Relaxed structures: P21/c Co2Al9(001) on P63/mmc Ru(10-10)

3 cells of Co2Al9(001) on 10 of Ru(10-10), with [1-10] along [1-21-6]; the film is strained by +2.7% and −1.8% in the plane and −0.1% along its normal. The learned potential PET-MAD placed the film on the substrate, for up to three pairs of terminations. DFT then relaxed up to 6 Å on each side of the interface, with the rest of the substrate held and the rest of the film rigid, and the same atoms of each slab alone.

The interface (81 Al, 18 Co and 100 Ru atoms), relaxed in r2SCAN+rVV10:
199
Lattice="2.6992 8.5338 0 -13.4958 0 0 0 0 35.84" pbc="T T F"
Ru -10.796 3.196 6.537
Ru -8.097 3.196 6.537
Ru -5.397 3.196 6.537
Ru -2.698 3.196 6.537
Ru 0.001 3.196 6.537
Ru -10.796 7.463 6.537
Ru -8.096 7.463 6.537
Ru -5.397 7.463 6.537
Ru -2.698 7.463 6.537
Ru 0.001 7.463 6.537
Ru -12.144 1.063 7.199
Ru -9.445 1.063 7.199
Ru -6.746 1.063 7.199
Ru -4.047 1.063 7.199
Ru -1.348 1.063 7.199
Ru -9.445 5.33 7.199
Ru -6.746 5.33 7.199
Ru -4.047 5.33 7.199
Ru -1.348 5.33 7.199
Ru 1.352 5.33 7.199
Ru -12.147 3.199 8.723
Ru -9.448 3.199 8.723
Ru -6.749 3.199 8.723
Ru -4.05 3.199 8.723
Ru -1.35 3.199 8.723
Ru -9.448 7.466 8.723
Ru -6.749 7.466 8.723
Ru -4.05 7.466 8.723
Ru -1.35 7.466 8.723
Ru 1.349 7.466 8.723
Ru -10.797 1.065 9.492
Ru -8.098 1.065 9.492
Ru -5.399 1.065 9.492
Ru -2.699 1.065 9.492
Ru 0 1.065 9.492
Ru -10.797 5.332 9.492
Ru -8.098 5.332 9.492
Ru -5.399 5.332 9.492
Ru -2.699 5.332 9.492
Ru 0 5.332 9.492
Ru -10.797 3.2 11.077
Ru -8.098 3.2 11.077
Ru -5.399 3.2 11.077
Ru -2.7 3.2 11.077
Ru -0.001 3.2 11.077
Ru -10.797 7.466 11.077
Ru -8.098 7.466 11.077
Ru -5.399 7.466 11.077
Ru -2.7 7.466 11.077
Ru -0.001 7.466 11.077
Ru -6.753 1.067 11.82
Ru -4.043 1.06 11.844
Ru -6.751 5.339 11.836
Ru -4.048 5.335 11.818
Ru -12.15 1.066 11.869
Ru -9.459 1.066 11.852
Ru -1.353 1.072 11.864
Ru -9.454 5.325 11.851
Ru -1.34 5.334 11.857
Ru 1.351 5.332 11.86
Ru -9.472 3.177 13.44
Ru -6.754 3.197 13.362
Ru -4.039 3.204 13.362
Ru -1.347 3.211 13.447
Ru -9.46 7.449 13.432
Ru -6.748 7.46 13.414
Ru -4.051 7.471 13.359
Ru -1.336 7.485 13.432
Ru 1.344 7.479 13.442
Ru -12.152 3.203 13.462
Ru -5.415 1.068 14.126
Ru -5.376 5.332 14.13
Ru -2.709 5.361 14.147
Ru -10.826 1.036 14.235
Ru -8.091 1.048 14.153
Ru -2.712 1.086 14.213
Ru -0.017 1.081 14.227
Ru -10.796 5.31 14.21
Ru -8.11 5.311 14.184
Ru 0.005 5.361 14.236
Ru -8.066 3.142 15.613
Ru -5.403 3.181 15.575
Ru -2.76 3.276 15.649
Ru -2.772 7.517 15.624
Ru -10.819 7.439 15.686
Ru -8.114 7.379 15.693
Ru -5.338 7.447 15.653
Ru -10.838 3.138 15.777
Ru 0.008 3.251 15.751
Ru 0.037 7.562 15.775
Ru -6.699 5.322 16.41
Ru -1.37 5.513 16.437
Ru -12.168 0.937 16.535
Ru -9.436 0.934 16.469
Ru -4.113 1.106 16.507
Ru -4.077 5.281 16.521
Ru 1.37 5.369 16.533
Ru -6.753 1.11 16.555
Ru -1.454 1.302 16.57
Ru -9.419 5.134 16.575
Al -9.355 7.163 17.93
Al -8.801 2.792 17.975
Al -5.556 3.335 18.009
Al -1.848 3.762 18.006
Al -6.412 7.303 18.002
Al -2.18 7.719 18.04
Al 1.734 8.08 18.104
Al 0.356 2.304 18.281
Al 0.065 6.055 18.434
Al -10.674 0.929 18.556
Al -11.061 4.446 18.618
Al -7.724 5.051 18.564
Al -3.043 1.396 18.704
Al -7.309 0.55 18.899
Al -4.232 5.856 18.874
Co -12.633 0.165 19.674
Co -1.886 5.803 19.658
Co -7.238 2.979 19.791
Al -5.349 1.635 20.275
Al -3.234 3.833 20.282
Al -0.169 4.178 20.326
Al -11.249 6.767 20.29
Al -8.171 7.147 20.306
Al -0.905 1.506 20.532
Al -0.446 7.717 20.5
Al -8.96 1.553 20.592
Al -11.532 2.173 20.598
Al -5.852 4.773 20.631
Al -3.317 7.475 20.643
Al -9 4.426 20.658
Co -5.771 7.37 20.793
Co -3.17 1.556 21.136
Co -11.311 4.489 21.105
Al -12.721 0.136 22.14
Al -1.937 5.786 22.13
Al -7.281 3.041 22.214
Al 0.765 5.916 22.448
Al -10.008 0.111 22.468
Al -7.374 0.262 22.471
Al -4.573 3.059 22.51
Al -1.933 3.051 22.516
Al -4.694 0.288 22.61
Al -10.084 5.91 22.575
Al -7.403 5.946 22.577
Al 0.686 3.156 22.655
Al -4.699 6.041 22.825
Al -2.012 0.284 22.871
Al -10.129 3.141 22.86
Co -6.132 1.744 23.921
Co -0.734 4.588 23.921
Co -8.831 7.433 23.921
Al -11.64 1.278 24.438
Al -6.242 4.122 24.438
Al -0.844 6.967 24.438
Al -8.461 1.714 24.466
Al -3.063 4.559 24.466
Al 2.336 7.403 24.466
Al -3.847 1.865 24.76
Al -0.781 2.281 24.833
Al -11.944 4.71 24.76
Al -8.879 5.126 24.833
Al -6.546 7.554 24.76
Al -3.481 7.971 24.833
Co -2.127 0.279 25.332
Co -10.224 3.124 25.332
Co -4.826 5.968 25.332
Al -6.097 1.714 26.349
Al -0.699 4.558 26.349
Al -8.796 7.403 26.349
Al -0.215 0.401 26.685
Al -9.966 1.109 26.671
Al -12.248 2.641 26.671
Al -8.312 3.246 26.685
Al -4.568 3.953 26.671
Al -6.849 5.486 26.671
Al -2.914 6.09 26.685
Al 0.83 6.798 26.671
Al -1.451 8.331 26.671
Al -2.477 2.022 27.086
Al -10.575 4.867 27.086
Al -5.176 7.711 27.086
Co -11.891 0.63 28.134
Co -6.493 3.475 28.134
Co -1.095 6.32 28.134
Al -7.324 1.338 28.867
Al -1.926 4.183 28.867
Al -10.023 7.027 28.867
Al -4.593 2.491 29.015
Al 0.806 5.335 29.015
Al -7.292 8.18 29.015
Al -10.97 2.615 29.102
Al -5.572 5.459 29.102
Al -0.174 8.304 29.102
Al -0.25 1.51 29.211
Al -8.347 4.354 29.211
Al -2.949 7.199 29.211
Co -2.428 1.994 29.357
Co -10.526 4.839 29.357
Co -5.128 7.683 29.357

The strained slab of P21/c Co2Al9(001) alone (81 Al and 18 Co atoms), relaxed in r2SCAN+rVV10:
99
Lattice="2.6992 8.5338 0 -13.4958 0 0 0 0 25.6" pbc="T T F"
Al -6.958 1.021 7.16
Al -1.559 3.865 7.16
Al -9.657 6.71 7.161
Al -10.595 0.554 7.35
Al -9.237 2.75 7.308
Al -5.196 3.398 7.35
Al -3.839 5.595 7.308
Al 0.202 6.243 7.35
Al 1.559 8.439 7.308
Al 0.531 2.296 7.384
Al -7.566 5.141 7.384
Al -2.168 7.985 7.384
Al -3.151 1.616 7.791
Al -11.249 4.461 7.791
Al -5.85 7.306 7.791
Co -12.622 0.191 8.564
Co -7.224 3.035 8.564
Co -1.825 5.88 8.564
Al -8.627 1.118 9.358
Al -5.496 1.468 9.383
Al -3.229 3.963 9.358
Al -0.098 4.313 9.383
Al -11.326 6.808 9.358
Al -8.195 7.157 9.383
Al -0.891 1.632 9.572
Al -11.22 2.068 9.565
Al -8.989 4.476 9.572
Al -5.822 4.913 9.565
Al -3.59 7.321 9.572
Al -0.423 7.758 9.564
Co -3.203 1.606 10.213
Co -11.301 4.45 10.213
Co -5.902 7.295 10.213
Al -12.709 0.172 11.135
Al -7.31 3.016 11.135
Al -1.912 5.861 11.135
Al -10.021 0.222 11.532
Al -4.623 3.066 11.532
Al 0.775 5.911 11.532
Al -7.366 0.254 11.579
Al -4.71 0.273 11.646
Al -1.968 3.098 11.579
Al 0.689 3.117 11.646
Al -10.065 5.943 11.579
Al -7.409 5.962 11.646
Al -2.008 0.339 11.917
Al -10.105 3.184 11.917
Al -4.707 6.029 11.917
Co -6.145 1.756 12.966
Co -0.746 4.601 12.966
Co -8.844 7.445 12.966
Al -11.653 1.29 13.484
Al -8.474 1.727 13.512
Al -6.255 4.135 13.484
Al -3.076 4.571 13.512
Al -0.857 6.98 13.484
Al 2.323 7.416 13.512
Al -3.86 1.878 13.806
Al -11.957 4.723 13.806
Al -6.559 7.567 13.806
Al -0.794 2.294 13.879
Al -8.892 5.139 13.879
Al -3.493 7.983 13.879
Co -2.14 0.292 14.378
Co -10.237 3.136 14.378
Co -4.839 5.981 14.378
Al -6.11 1.726 15.395
Al -0.711 4.571 15.395
Al -8.809 7.416 15.395
Al -0.228 0.414 15.731
Al -9.979 1.122 15.717
Al -12.26 2.654 15.717
Al -8.325 3.258 15.731
Al -4.581 3.966 15.717
Al -6.862 5.499 15.717
Al -2.927 6.103 15.731
Al 0.817 6.811 15.717
Al -1.464 8.343 15.717
Al -2.49 2.035 16.132
Al -10.588 4.88 16.132
Al -5.189 7.724 16.132
Co -11.904 0.643 17.18
Co -6.506 3.488 17.18
Co -1.108 6.332 17.18
Al -7.337 1.351 17.913
Al -1.939 4.195 17.913
Al -10.036 7.04 17.913
Al -4.605 2.503 18.061
Al -10.983 2.627 18.148
Al 0.793 5.348 18.061
Al -5.585 5.472 18.148
Al -7.305 8.193 18.061
Al -0.186 8.316 18.148
Al -0.263 1.522 18.257
Al -8.36 4.367 18.257
Al -2.962 7.212 18.257
Co -2.441 2.007 18.403
Co -10.539 4.851 18.403
Co -5.14 7.696 18.403

The interface (81 Al, 18 Co and 100 Ru atoms), relaxed in r2SCAN+rVV10:
199
Lattice="2.6992 8.5338 0 -13.4958 0 0 0 0 35.84" pbc="T T F"
Ru -10.796 3.196 6.711
Ru -8.097 3.196 6.711
Ru -5.397 3.196 6.711
Ru -2.698 3.196 6.711
Ru 0.001 3.196 6.711
Ru -10.796 7.463 6.711
Ru -8.096 7.463 6.711
Ru -5.397 7.463 6.711
Ru -2.698 7.463 6.711
Ru 0.001 7.463 6.711
Ru -12.144 1.063 7.372
Ru -9.445 1.063 7.372
Ru -6.746 1.063 7.372
Ru -4.047 1.063 7.372
Ru -1.348 1.063 7.372
Ru -9.445 5.33 7.372
Ru -6.746 5.33 7.372
Ru -4.047 5.33 7.372
Ru -1.348 5.33 7.372
Ru 1.352 5.33 7.372
Ru -12.147 3.199 8.896
Ru -9.448 3.199 8.896
Ru -6.749 3.199 8.896
Ru -4.05 3.199 8.896
Ru -1.35 3.199 8.896
Ru -9.448 7.466 8.896
Ru -6.749 7.466 8.896
Ru -4.05 7.466 8.896
Ru -1.35 7.466 8.896
Ru 1.349 7.466 8.896
Ru -10.797 1.065 9.665
Ru -8.098 1.065 9.665
Ru -5.399 1.065 9.665
Ru -2.699 1.065 9.665
Ru 0 1.065 9.665
Ru -10.797 5.332 9.665
Ru -8.098 5.332 9.665
Ru -5.399 5.332 9.665
Ru -2.699 5.332 9.665
Ru 0 5.332 9.665
Ru -10.797 3.2 11.25
Ru -8.098 3.2 11.25
Ru -5.399 3.2 11.25
Ru -2.7 3.2 11.25
Ru -0.001 3.2 11.25
Ru -10.797 7.466 11.25
Ru -8.098 7.466 11.25
Ru -5.399 7.466 11.25
Ru -2.7 7.466 11.25
Ru -0.001 7.466 11.25
Ru -12.143 1.054 12.033
Ru -9.441 1.06 12.037
Ru -6.75 1.065 12.049
Ru -4.056 1.074 12.022
Ru -1.354 1.069 12
Ru -9.44 5.324 12.023
Ru -6.748 5.327 12.028
Ru -4.052 5.332 12.022
Ru -1.352 5.334 11.999
Ru 1.352 5.316 11.998
Ru -1.356 7.475 13.547
Ru 1.335 7.451 13.52
Ru -12.136 3.182 13.566
Ru -9.451 3.178 13.604
Ru -6.726 3.19 13.629
Ru -4.054 3.185 13.611
Ru -1.329 3.192 13.554
Ru -9.439 7.466 13.604
Ru -6.761 7.463 13.609
Ru -4.038 7.469 13.61
Ru -2.695 1.067 14.34
Ru -10.801 5.317 14.333
Ru -2.674 5.331 14.335
Ru 0.005 5.322 14.297
Ru -5.397 1.048 14.425
Ru -10.782 1.075 14.403
Ru -8.102 1.062 14.417
Ru -0.018 1.06 14.357
Ru -8.1 5.338 14.362
Ru -5.394 5.328 14.362
Ru -0.007 7.465 15.742
Ru -2.631 3.17 15.795
Ru 0.048 3.191 15.811
Ru -10.902 7.447 15.753
Ru -10.805 3.221 15.932
Ru -8.146 3.189 15.888
Ru -5.395 3.161 15.939
Ru -2.675 7.439 15.932
Ru -8.066 7.499 15.931
Ru -5.352 7.474 15.885
Ru -12.205 0.957 16.632
Ru -3.972 5.265 16.565
Ru -1.268 5.272 16.634
Ru -9.486 5.377 16.603
Ru -4.015 1.059 16.742
Ru -6.749 5.334 16.66
Ru 1.283 5.376 16.67
Ru -6.723 0.981 16.764
Ru -9.474 1.145 16.844
Ru -1.318 1.12 16.774
Al -10.06 7.399 18.02
Al -7.143 3.069 18.146
Co -4.055 7.216 18.092
Al 0.173 7.77 18.125
Al -3.273 3.053 18.169
Co -9.434 3.45 18.173
Al -6.299 7.587 18.198
Al -0.482 3.235 18.285
Al -11.399 2.259 18.46
Al -5.283 5.046 18.629
Al -2.41 5.701 18.709
Al -5.168 0.235 18.775
Al -11.076 5.054 18.791
Al -8.128 5.691 18.751
Co 0.02 0.775 19.056
Co 0.056 5.533 19.193
Co -8.189 8.378 19.192
Co -5.239 2.585 19.352
Al -9.212 1.493 19.684
Al 1.419 7.234 20.349
Al -4.121 7.056 20.434
Al -9.43 4.038 20.515
Al -1.515 1.561 20.557
Al -4.016 4.05 20.728
Al -6.708 4.068 20.694
Al -1.358 4.264 20.749
Al -1.222 7.017 20.698
Al -9.536 7.065 20.704
Al -11.968 1.284 20.804
Al -6.776 1.348 20.789
Al -6.91 7.23 21.001
Al -4.142 1.347 21.11
Al 1.241 4.33 21.101
Co -0.136 0.001 22.026
Co -8.214 2.775 22.096
Co -2.839 5.646 22.073
Al -10.534 2.696 22.611
Al -8.306 5.213 22.64
Al -5.197 5.638 22.565
Al 0.248 8.426 22.611
Al -0.176 2.378 22.688
Al -2.922 8.037 22.658
Al -8.294 0.482 22.871
Al -5.915 2.934 22.945
Al -10.977 6.194 22.883
Al -11.352 0.046 22.988
Al -2.8 3.309 22.959
Al -0.543 5.781 22.959
Co -4.199 1.373 23.505
Co 1.199 4.218 23.505
Co -6.899 7.062 23.505
Al -8.252 2.779 24.526
Al -2.853 5.624 24.526
Al 2.545 8.468 24.526
Al -6.164 0.888 24.862
Al -2.332 1.519 24.886
Al -11.993 2.134 24.856
Al -0.765 3.733 24.862
Al -10.43 4.363 24.886
Al -6.595 4.979 24.856
Al -8.863 6.577 24.862
Al -5.032 7.208 24.886
Al -1.197 7.823 24.856
Al -9.912 0.277 25.313
Al -4.513 3.121 25.313
Al 0.885 5.966 25.313
Co -0.448 1.681 26.24
Co -8.545 4.526 26.24
Co -3.147 7.37 26.24
Al -12.223 0.111 26.902
Al -9.886 2.563 26.851
Al -6.825 2.956 26.902
Al -4.488 5.407 26.851
Al -1.427 5.8 26.902
Al 0.91 8.252 26.851
Al -4.441 0.68 27.05
Al 0.957 3.525 27.05
Al -7.14 6.37 27.05
Al -7.584 0.302 27.099
Al -2.186 3.146 27.099
Al -10.283 5.991 27.099
Co -9.914 0.206 27.818
Co -4.516 3.051 27.818
Co 0.883 5.896 27.818
Al -0.491 1.609 28.666
Al -8.589 4.454 28.666
Al -3.19 7.298 28.666
Al -11.33 1.754 28.997
Al -5.932 4.598 28.997
Al -0.533 7.443 28.997
Al -5.961 1.649 29.145
Al -0.563 4.494 29.145
Al -8.66 7.339 29.145
Al -3.131 1.605 29.188
Al -8.562 1.717 29.16
Al -11.229 4.449 29.188
Al -3.163 4.561 29.16
Al -5.83 7.294 29.188
Al 2.235 7.406 29.16

The strained slab of P21/c Co2Al9(001) alone (81 Al and 18 Co atoms), relaxed in r2SCAN+rVV10:
99
Lattice="2.6992 8.5338 0 -13.4958 0 0 0 0 25.6" pbc="T T F"
Al -12.59 0.246 7.244
Co -1.137 1.188 7.243
Al -7.191 3.091 7.244
Co -9.235 4.033 7.242
Al -1.793 5.937 7.245
Co -3.837 6.878 7.241
Al -10.062 1.903 7.367
Al -4.663 4.747 7.367
Al 0.735 7.592 7.367
Al -5.667 0.436 7.65
Al -3.193 2.057 7.575
Al -0.268 3.281 7.65
Al -11.29 4.902 7.575
Al -8.366 6.125 7.65
Al -5.892 7.747 7.575
Co -5.257 2.672 8.425
Co 0.142 5.517 8.425
Co -7.956 8.362 8.425
Al -1.338 1.209 9.518
Al -9.435 4.053 9.517
Al -4.036 6.897 9.516
Al -12.141 1.308 9.742
Al -6.742 4.152 9.743
Al -1.343 6.997 9.744
Al -6.781 1.43 9.949
Al -1.383 4.275 9.949
Al -9.48 7.12 9.95
Al -9.508 1.196 9.963
Al -4.11 4.04 9.963
Al 1.289 6.886 9.963
Al -4.139 1.295 10.183
Al 1.26 4.14 10.183
Al -6.838 6.985 10.183
Co -8.232 2.772 11.263
Co -2.833 5.616 11.263
Co 2.565 8.461 11.263
Al -0.199 2.333 11.772
Al -10.568 2.798 11.772
Al -8.297 5.177 11.772
Al -5.169 5.642 11.772
Al -2.899 8.022 11.772
Al 0.229 8.487 11.772
Al -11.314 0.109 12.072
Al -8.188 0.438 12.13
Al -5.916 2.953 12.072
Al -2.789 3.283 12.13
Al -0.518 5.797 12.072
Al -10.887 6.127 12.13
Co -4.205 1.353 12.667
Co 1.194 4.198 12.667
Co -6.904 7.043 12.667
Al -8.257 2.759 13.688
Al -2.858 5.604 13.688
Al 2.54 8.448 13.688
Al -6.169 0.868 14.024
Al -2.338 1.499 14.048
Al -11.999 2.114 14.018
Al -0.771 3.713 14.024
Al -10.435 4.343 14.048
Al -6.6 4.959 14.018
Al -8.868 6.558 14.024
Al -5.037 7.188 14.048
Al -1.202 7.803 14.018
Al -9.917 0.257 14.475
Al -4.519 3.102 14.475
Al 0.88 5.946 14.475
Co -0.453 1.661 15.403
Co -8.55 4.506 15.403
Co -3.152 7.351 15.403
Al -9.892 2.543 16.013
Al -4.493 5.388 16.013
Al 0.905 8.232 16.013
Al -12.228 0.091 16.064
Al -6.83 2.936 16.064
Al -1.432 5.781 16.064
Al -4.446 0.661 16.212
Al 0.952 3.505 16.212
Al -7.146 6.35 16.212
Al -7.589 0.282 16.262
Al -2.191 3.127 16.262
Al -10.289 5.971 16.262
Co -9.919 0.187 16.98
Co -4.521 3.031 16.98
Co 0.877 5.876 16.98
Al -0.496 1.589 17.828
Al -8.594 4.434 17.828
Al -3.195 7.279 17.828
Al -11.335 1.734 18.159
Al -5.937 4.579 18.159
Al -0.539 7.423 18.159
Al -5.966 1.629 18.307
Al -3.136 1.585 18.35
Al -8.567 1.697 18.323
Al -11.234 4.43 18.35
Al -3.168 4.542 18.323
Al -0.568 4.474 18.307
Al -8.665 7.319 18.307
Al -5.835 7.274 18.35
Al 2.23 7.386 18.323
